Relaxed surfaces of Si4C3NF (Pnma)

Miller indices refer to the conventional cell with roughly a = 29.7 Å, b = 3.0 Å, c = 4.3 Å. A slab's termination, or an adsorbate's site, needn't be the most stable one. Unless it was free, the lattice is the bulk crystal's, which may come from another functional.

A (100) slab (12 C, 4 F, 4 N and 16 Si atoms), relaxed in r2SCAN:
36
Lattice="3.0253 0 0 0 4.3451 0 0 0 42.3568" pbc="T T F"
F 2.269 1.151 6.886
Si 2.269 1.919 8.261
N 0.756 2.822 8.396
C 2.269 0.702 9.697
Si 0.756 3.966 9.731
Si 2.269 1.786 11.276
C 0.756 2.889 11.285
C 2.269 0.708 12.816
Si 0.756 3.957 12.826
Si 2.269 1.785 14.36
C 0.756 2.881 14.37
C 2.269 0.716 15.901
Si 0.756 3.958 15.911
Si 2.269 1.793 17.455
C 0.756 2.874 17.49
N 2.269 0.648 18.789
Si 0.756 4.093 18.926
F 0.756 3.321 20.302
F 2.269 1.024 22.055
Si 2.269 0.252 23.431
N 0.756 3.697 23.567
C 2.269 1.471 24.867
Si 0.756 2.552 24.901
Si 2.269 0.387 26.446
C 0.756 3.629 26.455
C 2.269 1.465 27.986
Si 0.756 2.56 27.996
Si 2.269 0.388 29.531
C 0.756 3.637 29.541
C 2.269 1.457 31.072
Si 0.756 2.559 31.081
Si 2.269 0.379 32.626
C 0.756 3.643 32.659
N 2.269 1.523 33.961
Si 0.756 2.426 34.096
F 0.756 3.194 35.47
